Relaxed surfaces of SnHfO3 (R-3)

Miller indices refer to the conventional cell with roughly a = 5.4 Å, c = 20.8 Å. A slab's termination, or an adsorbate's site, needn't be the most stable one. Unless it was free, the lattice is the bulk crystal's, which may come from another functional.

A (0001) slab (4 Hf, 12 O and 4 Sn atoms), relaxed in r2SCAN:
20
Lattice="5.3906 0 0 -2.6953 4.6684 0 0 0 26.553" pbc="T T F"
Sn 0 0 7.493
O -0.926 1.606 8.591
O 1.767 3.064 8.591
O -0.841 4.667 8.591
Hf 2.695 1.556 9.686
Hf 0 3.112 9.696
O 3.537 0.002 10.79
O 0.928 1.604 10.79
O 3.62 3.062 10.79
Sn 0 0 11.889
Sn 0 3.112 14.664
O 1.77 0.05 15.763
O 4.462 1.508 15.763
O 1.853 3.11 15.763
Hf 0 0 16.857
Hf 2.695 1.556 16.867
O 3.623 0.049 17.962
O 0.926 1.506 17.962
O 3.537 3.114 17.962
Sn 0 3.112 19.06
